Relaxed point defects in NaZr2Cu3O6 (C2/m)

Each is one defect in a periodic cell, named by the atoms that it adds and removes. Nearby atoms may have rearranged, and its site needn't be the most stable one. Unless it was free, the lattice is the bulk crystal's, which may come from another functional.

One O vacancy (Cu15Na5O29Zr10, charge +2), loosely relaxed in r2SCAN:
59
Lattice="-7.6597 0 5.782 0 9.9599 0 -6.687 4.98 -5.7626" pbc="T T T"
O -7.769 6.856 -4.69
O -7.387 9.961 -4.665
O -7.774 13.068 -4.69
Cu -7.703 6.897 -2.867
Cu -4.741 7.989 -2.919
Cu -7.666 9.949 -2.854
Cu -4.72 11.965 -2.921
Cu -7.713 13.028 -2.867
Cu -3.799 4.914 -2.589
O -1.836 3.129 -1.092
O -4.983 4.985 -1.147
O -1.836 6.825 -1.093
O -4.655 8.08 -1.106
O -10.375 8.321 -1.085
O -10.374 11.6 -1.09
O -4.645 11.85 -1.107
O -7.603 3.127 -1.047
O -7.603 6.837 -1.047
O -7.872 9.954 -1.032
O -2.2 9.963 -1.029
O -10.924 4.983 -0.922
Zr -11.428 6.877 -0.255
Zr -11.417 13.044 -0.262
Zr -5.749 3.351 -0.073
Zr -5.75 6.616 -0.075
Na -5.706 9.961 -0.122
Zr -0.041 3.328 -0.027
Zr -0.048 6.636 -0.024
Zr -2.914 1.65 0.072
Na -8.657 4.981 0.079
Zr -8.533 8.324 0.103
Zr -2.913 8.307 0.057
Zr -8.533 11.587 0.088
Na -2.867 4.983 0.184
Na -11.49 9.96 0.275
O -9.766 3.105 1.045
O -9.779 6.848 1.045
O -12.541 8.012 1.05
O -12.537 11.912 1.048
O -3.978 3.152 1.071
O -6.464 4.983 1.059
O -3.977 6.815 1.067
O -6.74 8.132 1.073
O -6.739 11.789 1.065
O -9.305 9.961 1.175
O -3.669 9.959 1.157
Cu -6.596 1.762 2.876
Cu -9.718 3.198 2.872
Cu -3.849 3.265 2.87
Cu -6.626 4.982 2.887
Cu -9.749 6.733 2.875
Cu -3.847 6.706 2.866
Cu -6.584 8.202 2.881
Cu -9.594 9.965 2.962
Cu -4.071 9.959 2.961
O -6.649 1.801 4.695
O -6.905 4.984 4.702
O -6.647 8.158 4.701
Na -7.752 9.963 5.673

One O vacancy (Cu15Na5O29Zr10, charge +1, atomic moments summing to 0.6 μB), relaxed in r2SCAN:
59
Lattice="-7.6597 0 5.782 0 9.9599 0 -6.687 4.98 -5.7626" pbc="T T T"
O -7.749 6.842 -4.692
O -7.402 9.959 -4.688
O -7.75 13.08 -4.698
Cu -4.243 4.937 -2.949
Cu -7.668 6.886 -2.871
Cu -4.729 7.958 -2.909
Cu -7.672 9.95 -2.876
Cu -4.719 11.99 -2.912
Cu -7.66 13.043 -2.877
O -4.974 4.982 -1.155
O -7.568 3.123 -1.058
O -1.85 3.145 -1.071
O -7.569 6.841 -1.052
O -1.851 6.808 -1.072
O -4.645 8.086 -1.093
O -7.881 9.955 -1.055
O -4.636 11.844 -1.095
O -10.405 8.215 -1.045
O -2.179 9.961 -1.031
O -10.405 11.711 -1.047
O -10.894 4.981 -0.942
Zr -5.724 3.355 -0.067
Zr -5.724 6.609 -0.069
Zr -11.431 6.795 -0.086
Na -5.712 9.962 -0.099
Zr -11.428 13.131 -0.078
Zr -2.892 1.656 0.065
Na -8.631 4.98 0.055
Na -2.884 4.98 0.076
Zr -8.538 8.317 0.094
Zr -2.892 8.302 0.057
Zr -8.538 11.601 0.079
Na -11.481 9.959 0.154
O -9.672 3.115 1.069
O -3.965 3.141 1.089
O -6.455 4.983 1.055
O -9.681 6.84 1.07
O -3.962 6.821 1.086
O -12.555 8.084 1.067
O -6.739 8.124 1.076
O -3.654 9.959 1.147
O -12.554 11.828 1.065
O -6.739 11.798 1.07
O -9.309 9.963 1.154
Cu -6.586 1.764 2.889
Cu -3.862 3.18 2.9
Cu -9.808 3.295 2.897
Cu -6.635 4.98 2.874
Cu -9.823 6.654 2.898
Cu -3.87 6.787 2.899
Cu -6.569 8.199 2.892
Cu -9.579 9.967 2.952
Cu -4.045 9.957 2.954
O -6.611 1.799 4.718
O -6.915 4.978 4.68
O -6.608 8.156 4.72
Zr -7.697 3.323 5.737
Zr -7.697 6.633 5.736
Na -7.717 9.959 5.716

One Na vacancy (Cu15Na4O30Zr10, charge -1), relaxed in r2SCAN:
59
Lattice="-7.6597 0 5.782 0 9.9599 0 -6.687 4.98 -5.7626" pbc="T T T"
Zr -6.685 11.642 -5.761
O -7.798 6.913 -4.658
O -7.41 9.954 -4.702
O -7.807 13.001 -4.655
Cu -7.68 6.865 -2.857
Cu -4.767 8.103 -2.868
Cu -7.639 9.955 -2.895
Cu -4.777 11.816 -2.87
Cu -7.669 13.048 -2.855
Cu -4.707 4.969 -2.844
O -1.807 3.122 -1.095
O -10.753 4.981 -1.078
O -1.795 6.833 -1.098
O -10.424 8.108 -1.062
O -4.685 8.097 -1.054
O -7.861 9.961 -1.086
O -2.259 9.962 -1.145
O -10.412 11.806 -1.061
O -4.677 11.813 -1.057
O -7.549 3.158 -1.045
O -4.999 4.981 -1.049
O -7.539 6.793 -1.05
Zr -2.832 1.638 -0.001
Zr -5.728 3.313 0.013
Na -8.62 4.978 0.023
Na -2.852 4.978 0.002
Zr -11.511 6.616 0.026
Zr -5.728 6.641 0.038
Zr -8.613 8.292 -0.032
Zr -2.831 8.316 -0.02
Na -11.488 9.958 -0.001
Na -5.72 9.957 -0.01
Zr -8.612 11.62 -0.005
Zr -11.508 13.3 0.006
O -9.666 3.121 1.061
O -3.928 3.13 1.067
O -6.478 4.973 1.095
O -9.658 6.838 1.058
O -3.918 6.825 1.068
O -12.546 8.102 1.102
O -6.802 8.141 1.056
O -9.342 9.952 1.056
O -3.586 9.954 1.083
O -12.535 11.816 1.098
O -6.792 11.776 1.054
O -12.083 4.972 1.152
Cu -6.665 1.884 2.862
Cu -9.569 3.126 2.875
Cu -3.825 3.122 2.884
Cu -6.701 4.977 2.903
Cu -9.574 6.834 2.873
Cu -3.829 6.835 2.885
Cu -6.657 8.074 2.862
Cu -9.633 9.955 2.851
Cu -3.829 9.955 2.884
O -6.534 1.933 4.662
O -6.933 4.98 4.709
O -6.542 8.021 4.664
Zr -7.66 3.292 5.766

One Cu vacancy (Cu14Na5O30Zr10, charge -1), loosely relaxed in r2SCAN:
59
Lattice="-7.6597 0 5.782 0 9.9599 0 -6.687 4.98 -5.7626" pbc="T T T"
Zr -6.678 8.303 -5.754
Na -6.672 4.979 -5.694
Zr -6.679 11.617 -5.718
O -7.754 6.832 -4.692
O -7.445 9.953 -4.674
O -7.769 13.088 -4.688
Cu -10.42 4.983 -2.867
Cu -7.74 6.86 -2.875
Cu -10.472 8.068 -2.883
Cu -4.773 8.269 -2.882
Cu -7.632 9.962 -2.86
Cu -4.782 11.651 -2.877
Cu -10.472 11.854 -2.888
Cu -7.744 13.051 -2.871
O -7.557 3.135 -1.066
O -1.802 3.129 -1.065
O -10.686 4.983 -1.069
O -7.55 6.825 -1.069
O -1.786 6.832 -1.069
O -10.402 8.084 -1.067
O -4.699 8.156 -1.065
O -7.854 9.963 -1.05
O -2.112 9.966 -1.082
O -10.394 11.838 -1.071
O -4.687 11.765 -1.062
O -5.012 4.984 -1.019
Zr -5.726 3.367 -0.051
Na -2.885 4.981 -0.064
Na -11.462 9.961 -0.069
Zr -2.878 1.658 -0.004
Na -8.609 4.98 0.013
Zr -5.726 6.593 -0.034
Zr -8.608 8.295 0.006
Zr -2.877 8.301 -0.038
Zr -8.61 11.625 0.021
Zr -11.493 6.589 0.077
Na -5.753 9.96 0.091
Zr -11.493 13.332 0.059
O -12.21 4.977 1.049
O -6.814 1.874 1.091
O -9.669 3.136 1.095
O -3.934 3.124 1.063
O -6.53 4.978 1.092
O -9.662 6.826 1.092
O -3.925 6.842 1.056
O -6.823 8.085 1.096
O -12.529 8.156 1.086
O -9.364 9.958 1.077
O -3.577 9.954 1.079
O -12.516 11.764 1.088
Cu -6.744 1.892 2.907
Cu -9.475 3.105 2.9
Cu -6.797 4.979 2.89
Cu -9.471 6.868 2.897
Cu -6.744 8.065 2.912
Cu -9.587 9.958 2.886
O -6.596 1.857 4.723
O -6.95 4.986 4.707
O -6.606 8.097 4.731

One Zr vacancy (Cu15Na5O30Zr9, charge -4), loosely relaxed in r2SCAN:
59
Lattice="-7.6597 0 5.782 0 9.9599 0 -6.687 4.98 -5.7626" pbc="T T T"
Zr -6.687 11.531 -5.757
O -7.731 13.238 -4.717
O -7.943 6.546 -4.554
O -7.559 10.284 -4.558
Cu -4.669 4.927 -2.879
Cu -4.767 11.836 -2.881
Cu -7.662 13.155 -2.904
Cu -7.721 6.656 -2.805
Cu -4.538 8.127 -2.826
Cu -7.758 10.13 -2.809
O -2.176 3.13 -1.168
O -10.604 4.946 -1.053
O -4.977 4.978 -1.084
O -1.835 6.873 -1.073
O -10.334 8.116 -1.07
O -2.19 9.945 -1.083
O -4.781 11.717 -1.062
O -10.434 11.751 -1.06
O -7.599 13.099 -1.083
O -7.508 6.826 -1.011
O -4.689 8.087 -1.019
O -7.863 9.928 -1.009
Zr -5.727 3.28 -0.091
Zr -11.5 13.318 -0.07
Na 0.001 0.133 0
Zr -2.773 1.716 0.027
Na -2.752 4.935 0.011
Na -8.598 4.957 0.039
Zr -5.71 6.621 0.038
Zr -11.568 6.704 -0.001
Na -11.587 9.911 0.009
Na -5.747 9.938 -0.026
Zr -8.634 11.604 0.007
Zr -8.615 8.259 0.081
Zr -2.842 8.337 0.073
O -9.66 3.121 1.039
O -6.484 4.936 1.024
O -6.825 11.808 1.028
O -4.018 3.13 1.079
O -12.148 4.966 1.097
O -9.552 6.746 1.074
O -3.899 6.767 1.078
O -6.75 8.127 1.099
O -3.748 9.913 1.067
O -9.362 9.952 1.1
O -12.5 11.858 1.084
O -12.17 8.111 1.188
Cu -6.628 1.681 2.824
Cu -9.81 3.162 2.845
Cu -6.574 5.162 2.821
Cu -3.825 3.117 2.885
Cu -3.83 6.729 2.891
Cu -9.572 6.85 2.892
Cu -6.681 8.184 2.922
Cu -9.663 9.899 2.895
Cu -3.834 9.946 2.888
O -6.409 1.584 4.576
O -6.767 5.325 4.569
O -6.621 8.264 4.736

One Zr vacancy (Cu15Na5O30Zr9, charge -3, atomic moments summing to 1 μB), loosely relaxed in r2SCAN:
59
Lattice="-7.6597 0 5.782 0 9.9599 0 -6.687 4.98 -5.7626" pbc="T T T"
Na -6.686 5.115 -5.761
Zr -6.686 11.525 -5.76
O -7.725 13.233 -4.709
O -7.945 6.558 -4.556
O -7.554 10.283 -4.551
Cu -4.646 4.914 -2.876
Cu -4.752 11.849 -2.886
Cu -7.651 13.127 -2.903
Cu -7.717 6.69 -2.815
Cu -4.477 8.121 -2.834
Cu -7.768 10.132 -2.808
O -2.183 3.134 -1.172
O -10.602 4.948 -1.056
O -4.976 4.974 -1.088
O -1.839 6.876 -1.072
O -10.33 8.107 -1.07
O -2.198 9.943 -1.086
O -4.777 11.723 -1.071
O -10.431 11.758 -1.062
O -7.594 13.093 -1.086
O -7.504 6.836 -1.025
O -4.674 8.088 -1.034
O -7.866 9.931 -1.008
Zr -5.731 3.277 -0.077
Zr -11.506 13.318 -0.081
Zr -2.783 1.707 0.028
Na -2.755 4.934 0.025
Na -8.597 4.957 0.04
Zr -5.706 6.623 0.029
Zr -11.56 6.692 -0.009
Na -11.587 9.91 -0.006
Na -5.748 9.938 -0.028
Zr -8.636 11.601 0.005
Zr -8.608 8.261 0.081
Zr -2.839 8.336 0.09
O -6.48 4.943 1.018
O -6.831 11.815 1.041
O -9.673 3.116 1.052
O -4.017 3.12 1.086
O -12.144 4.964 1.102
O -9.555 6.75 1.083
O -3.905 6.773 1.08
O -6.751 8.119 1.104
O -3.748 9.917 1.069
O -9.366 9.952 1.106
O -12.497 11.859 1.084
O -12.164 8.109 1.19
Cu -6.623 1.704 2.831
Cu -6.564 5.166 2.815
Cu -3.826 3.099 2.888
Cu -9.875 3.161 2.851
Cu -3.834 6.739 2.891
Cu -9.588 6.862 2.898
Cu -6.69 8.166 2.922
Cu -9.684 9.887 2.895
Cu -3.831 9.945 2.887
O -6.411 1.592 4.577
O -6.771 5.325 4.558
O -6.627 8.263 4.732

One interstitial O atom (Cu15Na5O31Zr10, charge -2), loosely relaxed in r2SCAN:
61
Lattice="-7.6597 0 5.782 0 9.9599 0 -6.687 4.98 -5.7626" pbc="T T T"
Zr -6.694 8.286 -5.724
O -7.719 13.116 -4.718
O -7.777 6.851 -4.621
O -7.388 9.944 -4.614
Cu -4.699 8.072 -2.966
Cu -4.645 5.013 -2.887
Cu -4.571 11.754 -2.87
Cu -7.637 13.151 -2.903
Cu -7.73 6.939 -2.779
Cu -10.405 8.123 -2.789
Cu -7.659 9.834 -2.792
O -4.602 8.109 -1.163
O -7.496 3.192 -1.096
O -10.811 4.924 -1.121
O -4.95 4.936 -1.081
O -2.126 9.983 -1.051
O -10.441 11.899 -1.127
O -1.811 3.142 -1.044
O -1.822 6.724 -1.012
O -7.615 6.868 -0.952
O -10.351 8.15 -0.963
O -7.867 9.898 -0.972
O -4.667 11.839 -1.039
Na -8.622 4.974 -0.074
Zr -11.445 6.636 -0.114
Zr -5.748 6.673 -0.113
Na -11.492 9.978 -0.135
Na -5.717 9.971 -0.114
Zr -8.632 11.611 -0.123
Zr -2.868 1.641 -0.001
Zr -2.848 8.275 -0.031
Zr -5.733 3.339 0.067
Na -2.867 4.961 0.064
Zr -11.486 13.28 0.1
Zr -8.602 8.328 0.505
O -9.769 6.577 1.036
O -3.918 6.824 1.008
O -12.518 8.101 1.014
O -6.501 8.192 0.991
O -3.632 9.935 1.045
O -9.564 10.202 0.993
O -6.832 11.812 1.041
O -3.931 3.111 1.15
O -9.643 3.161 1.056
O -12.254 5 1.061
O -6.458 5.024 1.066
O -12.524 11.751 1.107
O -8.569 8.38 2.49
Cu -3.948 6.983 2.826
Cu -3.974 9.828 2.83
Cu -6.772 1.827 2.86
Cu -9.628 3.105 2.895
Cu -6.73 5.013 2.873
Cu -9.693 6.612 2.915
Cu -6.516 8.158 2.875
Cu -9.69 10.128 2.872
O -6.674 1.838 4.677
O -6.966 4.955 4.689
O -6.568 8.051 4.742
Na -7.648 9.942 5.71
Zr -7.656 6.628 5.772

One interstitial O atom (Cu15Na5O31Zr10, charge -1, atomic moments summing to 1 μB), loosely relaxed in r2SCAN:
61
Lattice="-7.6597 0 5.782 0 9.9599 0 -6.687 4.98 -5.7626" pbc="T T T"
Zr -6.692 11.593 -5.757
Zr -6.69 8.285 -5.733
O -7.724 13.122 -4.718
O -7.759 6.834 -4.636
O -7.404 9.935 -4.621
Cu -4.714 8.066 -2.961
Cu -4.712 4.989 -2.902
Cu -4.66 11.781 -2.856
Cu -7.642 13.154 -2.901
Cu -7.714 6.916 -2.798
Cu -10.408 8.13 -2.797
Cu -7.67 9.837 -2.8
O -4.616 8.11 -1.157
O -1.812 3.106 -1.053
O -7.512 3.189 -1.092
O -10.783 4.926 -1.093
O -4.967 4.911 -1.095
O -2.179 9.985 -1.076
O -10.453 11.898 -1.133
O -1.821 6.754 -1.011
O -7.617 6.878 -0.972
O -10.337 8.152 -0.976
O -7.869 9.888 -0.976
O -4.667 11.83 -1.032
Zr -5.742 6.646 -0.16
Zr -11.435 6.648 -0.108
Na -11.508 9.979 -0.141
Na -5.716 9.96 -0.08
Zr -8.639 11.62 -0.142
Zr -2.876 1.644 0.036
Na -8.616 4.983 -0.022
Na -2.873 4.956 0.037
Zr -2.861 8.28 -0.012
Zr -5.744 3.321 0.079
Zr -11.483 13.283 0.12
Zr -8.583 8.34 0.44
O -3.939 6.816 1.01
O -12.519 8.101 1.015
O -6.53 8.132 1.008
O -9.575 10.167 0.979
O -6.85 11.792 1.038
O -9.642 3.134 1.07
O -3.932 3.121 1.146
O -12.251 5.009 1.057
O -6.455 5.018 1.059
O -9.737 6.663 1.065
O -3.62 9.935 1.077
O -12.535 11.761 1.119
O -8.453 8.554 2.536
Cu -3.898 6.933 2.822
Cu -9.68 10.067 2.845
Cu -6.751 1.862 2.853
Cu -9.598 3.091 2.899
Cu -6.726 4.98 2.865
Cu -9.667 6.703 2.928
Cu -6.58 8.103 2.872
Cu -3.881 9.875 2.871
O -6.641 1.85 4.668
O -6.977 4.958 4.679
O -6.555 8.032 4.733
Na -7.657 9.946 5.681

One interstitial Cu atom (Cu16Na5O30Zr10, charge +1), relaxed in r2SCAN:
61
Lattice="-7.6597 0 5.782 0 9.9599 0 -6.687 4.98 -5.7626" pbc="T T T"
Zr -6.707 11.618 -5.731
O -7.722 6.82 -4.681
O -7.737 13.105 -4.681
O -7.37 9.953 -4.63
Cu -10.502 4.979 -2.852
Cu -7.634 6.856 -2.86
Cu -10.384 7.899 -2.891
Cu -10.383 12.026 -2.899
Cu -7.634 13.066 -2.862
Cu -4.768 4.986 -2.841
Cu -4.809 8.005 -2.818
Cu -7.601 9.96 -2.818
Cu -4.796 11.907 -2.815
O -10.345 7.998 -1.078
Na -11.41 9.964 -1.143
O -2.15 9.969 -1.08
O -10.333 11.924 -1.086
O -7.529 3.101 -1.044
O -1.814 3.149 -1.027
O -10.739 4.985 -1.04
O -4.994 4.986 -1.03
O -1.799 6.804 -1.03
O -7.52 6.859 -1.043
O -4.694 8.106 -1.017
O -7.888 9.963 -1.014
O -4.678 11.811 -1.015
Na -8.595 4.982 -0.073
Zr -2.869 1.651 0.043
Zr -5.74 3.328 0.031
Zr -0.023 3.323 -0.005
Na -14.333 4.98 0.012
Zr -2.866 8.308 -0.001
Na -5.733 9.961 0.025
Zr -11.437 13.302 0.042
Na -2.867 4.98 0.06
Zr -11.439 6.621 0.066
Zr -5.742 6.633 0.06
Zr -8.595 8.296 0.064
Zr -8.595 11.624 0.082
O -6.793 1.851 1.125
O -3.923 3.133 1.091
O -9.66 3.15 1.127
O -12.205 4.977 1.126
O -6.545 4.975 1.078
O -9.65 6.811 1.127
O -3.909 6.833 1.081
O -6.803 8.115 1.132
O -12.487 8.158 1.129
O -9.454 9.959 1.068
O -3.589 9.951 1.104
O -12.472 11.761 1.131
Cu -11.926 9.956 1.603
Cu -6.981 4.976 2.838
Cu -6.689 1.883 2.941
Cu -9.521 3.19 2.937
Cu -9.526 6.761 2.936
Cu -6.675 8.076 2.945
Cu -9.698 9.973 2.88
O -7.02 4.987 4.664
O -6.556 1.881 4.759
O -6.566 8.076 4.766

One interstitial Zr atom (Cu15Na5O30Zr11, charge +4), loosely relaxed in r2SCAN:
61
Lattice="-7.6597 0 5.782 0 9.9599 0 -6.687 4.98 -5.7626" pbc="T T T"
Na -6.677 4.966 -5.536
O -7.779 6.838 -4.72
O -7.448 9.984 -4.711
O -7.823 12.992 -4.714
Cu -4.741 11.868 -3.012
Cu -4.744 4.91 -2.858
Cu -7.664 6.898 -2.89
Cu -7.714 9.998 -2.888
Cu -7.696 12.918 -2.881
Cu -4.828 8.049 -2.832
Cu -10.421 11.772 -2.844
O -1.676 7.046 -1.405
O -1.963 9.763 -1.351
O -4.638 11.801 -1.192
O -1.805 3.147 -1.137
O -5.012 4.995 -1.054
O -10.731 5.091 -1.105
O -7.504 6.835 -1.05
O -7.922 10.003 -1.052
O -7.545 12.977 -1.055
O -10.428 8.065 -1.039
O -4.737 8.052 -1.01
O -10.361 11.745 -1.022
Zr -8.604 8.305 -0.179
Zr -11.441 13.323 -0.185
Zr -2.841 1.657 -0.087
Na -8.561 4.938 -0.134
Na -11.511 9.96 -0.077
Na -5.734 9.976 -0.119
Zr -5.719 3.264 -0.043
Zr -2.912 8.284 -0.01
Na -2.897 4.896 0.142
Zr -5.762 6.574 0.127
Zr -11.49 6.682 0.166
Zr -8.565 11.625 0.167
O -12.562 11.917 0.933
O -3.91 3.007 1.041
O -9.719 3.225 1.015
O -3.554 9.942 0.989
O -6.729 1.824 1.123
O -12.155 4.913 1.114
O -6.481 4.888 1.074
O -3.885 6.781 1.096
O -12.571 8.165 1.133
O -9.627 7.177 1.401
O -7 8.012 1.353
O -9.094 9.863 1.396
Cu -3.848 0.07 2.827
Cu -9.672 3.254 2.841
Cu -5.656 8.298 2.782
Cu -10.125 10.781 2.804
Cu -6.541 1.831 2.944
Cu -3.815 3.003 2.878
Cu -6.697 4.834 2.878
Cu -10.455 6.253 2.937
Zr -8.518 8.41 2.967
O -6.857 8.216 4.374
O -6.957 4.979 4.671
O -6.527 1.827 4.779
Zr -7.658 3.309 5.749
Zr -7.66 6.595 5.779

One interstitial Zr atom (Cu15Na5O30Zr11, charge +3, atomic moments summing to 0.8 μB), loosely relaxed in r2SCAN:
61
Lattice="-7.6597 0 5.782 0 9.9599 0 -6.687 4.98 -5.7626" pbc="T T T"
Zr -6.691 11.587 -5.754
Na -6.687 4.969 -5.547
O -7.778 6.848 -4.714
O -7.451 9.977 -4.704
O -7.819 13.001 -4.71
Cu -4.702 11.889 -3.048
Cu -4.768 4.897 -2.894
Cu -7.649 6.905 -2.878
Cu -7.714 9.987 -2.878
Cu -10.426 11.832 -2.863
Cu -7.72 12.924 -2.88
Cu -4.869 8.07 -2.808
O -1.713 7.003 -1.393
O -1.973 9.749 -1.374
O -1.789 3.126 -1.16
O -4.624 11.812 -1.218
O -5.034 5.006 -1.08
O -7.539 12.98 -1.059
O -10.611 5.164 -1.025
O -7.482 6.841 -1.036
O -10.435 8.087 -1.037
O -4.771 8.073 -0.981
O -7.891 9.994 -1.035
O -10.323 11.688 -1.012
Zr -11.422 13.331 -0.331
Zr -8.609 8.302 -0.183
Zr -2.842 1.657 -0.079
Zr -5.715 3.273 -0.068
Na -8.532 4.947 -0.093
Na -11.513 9.959 -0.07
Na -5.719 9.988 -0.055
Zr -2.915 8.261 -0.006
Na -2.885 4.88 0.092
Zr -5.749 6.587 0.185
Zr -11.473 6.668 0.178
Zr -8.573 11.632 0.175
O -12.538 11.94 0.892
O -3.91 3.006 1.032
O -9.718 3.235 0.984
O -3.823 6.718 1.038
O -3.507 9.943 0.974
O -6.715 1.843 1.121
O -12.187 4.893 1.069
O -6.461 4.878 1.087
O -12.585 8.17 1.155
O -9.663 7.188 1.414
O -7.056 7.981 1.378
O -9.097 9.868 1.387
Cu -9.692 3.264 2.813
Cu -5.721 8.308 2.798
Cu -10.109 10.793 2.798
Cu -6.513 1.822 2.942
Cu -3.825 3.02 2.878
Cu -6.668 4.838 2.892
Cu -10.497 6.263 2.943
Cu -3.861 9.894 2.856
Zr -8.553 8.401 3.005
O -6.97 8.215 4.417
O -6.957 4.987 4.679
O -6.516 1.837 4.778
Zr -7.649 3.312 5.752

O in place of one Na atom (Cu15Na4O31Zr10, charge -1), loosely relaxed in r2SCAN:
60
Lattice="-7.6597 0 5.782 0 9.9599 0 -6.687 4.98 -5.7626" pbc="T T T"
O -7.38 9.95 -4.705
O -7.807 7.061 -4.556
O -7.803 12.856 -4.56
Cu -7.606 9.952 -2.896
Cu -4.716 11.788 -2.85
Cu -4.651 4.994 -2.8
Cu -7.684 6.933 -2.78
Cu -10.484 8.092 -2.848
Cu -4.725 8.093 -2.841
Cu -10.481 11.819 -2.849
Cu -7.683 12.97 -2.782
O -2.721 9.958 -1.386
O -1.785 3.055 -1.087
O -10.738 4.979 -1.051
O -1.783 6.883 -1.088
O -7.807 9.961 -1.084
O -7.52 3.19 -0.996
O -4.962 4.983 -1.009
O -7.512 6.753 -0.996
O -4.654 8.044 -1.021
O -10.404 8.091 -1.039
O -10.391 11.817 -1.042
O -4.647 11.859 -1.031
O -1.479 9.952 -0.503
Zr -8.58 8.285 -0.05
Na -11.484 9.955 -0.088
Na -2.814 4.97 0.011
Zr -14.324 8.263 0.014
Na -5.7 9.955 -0.05
Zr -14.325 11.638 0.027
Zr -8.58 11.627 -0.019
Zr -11.481 13.295 0.042
Zr -2.814 1.648 0.089
Zr -5.699 3.319 0.052
Na -8.597 4.974 0.064
Zr -11.486 6.614 0.071
Zr -5.706 6.633 0.082
Zr -2.809 8.295 0.076
O -9.367 9.951 0.966
O -9.629 3.109 1.078
O -3.888 3.14 1.105
O -6.457 4.969 1.128
O -9.619 6.844 1.074
O -3.877 6.804 1.104
O -12.527 8.102 1.128
O -6.784 8.156 1.072
O -3.67 9.949 1.088
O -12.517 11.805 1.117
O -6.773 11.761 1.07
O -12.048 4.966 1.194
Cu -9.938 9.986 2.654
Cu -6.601 1.879 2.877
Cu -9.558 3.083 2.888
Cu -6.687 4.97 2.924
Cu -9.575 6.842 2.887
Cu -6.588 8.076 2.874
Cu -3.876 9.95 2.899
O -6.485 1.937 4.678
O -6.927 4.973 4.719
O -6.493 8.003 4.677

O in place of one Na atom (Cu15Na4O31Zr10, charge -3), loosely relaxed in r2SCAN:
60
Lattice="-7.6597 0 5.782 0 9.9599 0 -6.687 4.98 -5.7626" pbc="T T T"
Zr -6.616 8.091 -5.478
O -7.408 9.922 -4.66
O -7.818 12.942 -4.675
O -8.22 7.056 -4.56
O -5.76 6.577 -4.363
Cu -4.59 8.403 -2.953
Cu -7.591 9.925 -2.864
Cu -4.802 11.707 -2.942
Cu -7.699 12.991 -2.879
Cu -4.557 4.863 -2.801
Cu -7.904 6.831 -2.814
O -2.283 9.903 -1.183
O -1.731 3.038 -1.105
O -10.875 5.015 -1.097
O -1.826 6.793 -1.082
O -10.428 8.011 -1.106
O -4.691 8.075 -1.125
O -7.837 9.9 -1.069
O -10.327 11.788 -1.141
O -4.785 11.796 -1.118
O -7.584 13.082 -1.071
O -5.008 4.962 -1.047
O -7.579 6.715 -1.039
Na -11.493 9.96 -0.46
Zr -2.905 1.645 -0.159
Zr -8.712 8.226 -0.072
Zr -11.469 13.254 -0.096
Zr -5.79 3.329 0.009
Na -2.815 4.911 0.022
Na -8.712 4.955 0.022
Zr -5.75 6.645 -0.044
Zr -2.835 8.301 -0.007
Na -5.744 9.919 -0.014
Zr -8.587 11.554 0.016
Zr -11.698 6.61 0.306
O -9.618 3.026 1.043
O -4.029 3.109 1.015
O -3.947 6.795 1.019
O -6.818 8.104 1.014
O -12.246 8.608 0.999
O -9.373 9.906 1.014
O -3.635 9.937 1.045
O -12.523 11.78 1.022
O -6.547 4.983 1.062
O -9.679 6.81 1.09
O -6.787 11.749 1.059
O -11.715 4.72 1.262
Cu -3.895 2.984 2.843
Cu -3.781 6.863 2.819
Cu -6.668 8.03 2.817
Cu -9.805 9.868 2.786
Cu -3.921 0.066 2.859
Cu -6.57 2.018 2.86
Cu -9.486 3.088 2.866
Cu -6.848 4.881 2.869
Cu -9.613 6.79 2.896
O -6.556 7.96 4.615
O -6.479 2.053 4.651
O -7.048 4.918 4.675
Zr -7.637 6.555 5.745

O in place of one Na atom (Cu15Na4O31Zr10, charge -2, atomic moments summing to 0.9 μB), loosely relaxed in r2SCAN:
60
Lattice="-7.6597 0 5.782 0 9.9599 0 -6.687 4.98 -5.7626" pbc="T T T"
Zr -6.63 8.157 -5.478
O -7.433 9.933 -4.659
O -7.815 12.948 -4.667
O -8.074 6.888 -4.648
O -5.62 6.849 -3.965
Cu -4.651 8.267 -3.034
Cu -7.846 6.708 -2.87
Cu -7.644 9.981 -2.866
Cu -4.825 11.797 -2.946
Cu -7.672 12.981 -2.862
Cu -4.705 4.815 -2.834
O -4.688 8.043 -1.169
O -2.338 9.874 -1.225
O -1.73 3.08 -1.089
O -10.843 5.051 -1.089
O -7.577 6.706 -1.076
O -1.819 6.811 -1.091
O -10.444 7.982 -1.107
O -7.859 9.938 -1.07
O -10.31 11.826 -1.137
O -4.779 11.789 -1.12
O -5.022 4.93 -1.044
O -7.553 13.047 -1.044
Na -11.471 9.983 -0.535
Zr -2.883 1.631 -0.189
Zr -5.758 6.619 -0.052
Zr -8.677 8.234 -0.127
Zr -11.491 13.282 -0.127
Na -2.834 4.923 -0.021
Na -8.681 4.952 -0.006
Zr -2.848 8.292 0.013
Na -5.747 9.923 -0.016
Zr -5.766 3.299 0.051
Zr -8.601 11.582 0.077
Zr -11.63 6.626 0.293
O -12.222 8.643 0.941
O -3.967 3.07 1.017
O -3.961 6.799 1.018
O -6.825 8.1 0.982
O -9.376 9.889 1.001
O -3.625 9.94 1.038
O -12.534 11.814 1.016
O -9.666 3.081 1.057
O -6.532 4.971 1.081
O -9.659 6.82 1.082
O -6.799 11.761 1.137
O -11.916 4.771 1.194
Cu -3.847 2.938 2.839
Cu -3.753 6.888 2.818
Cu -6.686 8.019 2.784
Cu -9.783 9.853 2.767
Cu -3.873 0.081 2.861
Cu -9.505 3.133 2.878
Cu -6.877 4.874 2.88
Cu -9.552 6.803 2.885
Cu -6.628 1.943 2.959
O -6.554 7.941 4.578
O -7.06 4.894 4.693
O -6.543 1.945 4.778
Zr -7.643 6.58 5.739
